Relaxed crystal structures

TaSeS (P-3m1), relaxed in r2SCAN+rVV10:
{"group": "P-3m1", "cell": {"a": 3.426, "c": 12.276}, "sites": [["Ta", "2c", 0, 0, 0.2375], ["S", "2d", "1/3", "2/3", 0.1172], ["Se", "2d", "2/3", "1/3", 0.3738]]}

SnBi2 (P-3m1), relaxed in r2SCAN+rVV10:
{"group": "P-3m1", "cell": {"a": 4.482, "c": 5.477}, "sites": [["Sn", "1b", 0, 0, 0.5], ["Bi", "2d", "1/3", "2/3", 0.8192]]}

TiTeSe (P-3m1), relaxed in r2SCAN+rVV10:
{"group": "P-3m1", "cell": {"a": 3.654, "c": 12.984}, "sites": [["Ti", "2c", 0, 0, 0.2754], ["Te", "2d", "1/3", "2/3", 0.1354], ["Se", "2d", "2/3", "1/3", 0.3833]]}

PdTeSe (P-3m1), relaxed in r2SCAN+rVV10:
{"group": "P-3m1", "cell": {"a": 3.915, "c": 10.029}, "sites": [["Pd", "2c", 0, 0, 0.2658], ["Te", "2d", "1/3", "2/3", 0.1274], ["Se", "2d", "2/3", "1/3", 0.3911]]}

PdSeS (P-3m1), relaxed in r2SCAN+rVV10:
{"group": "P-3m1", "cell": {"a": 3.652, "c": 9.709}, "sites": [["Pd", "2c", 0, 0, 0.236], ["S", "2d", "1/3", "2/3", 0.1124], ["Se", "2d", "2/3", "1/3", 0.3731]]}
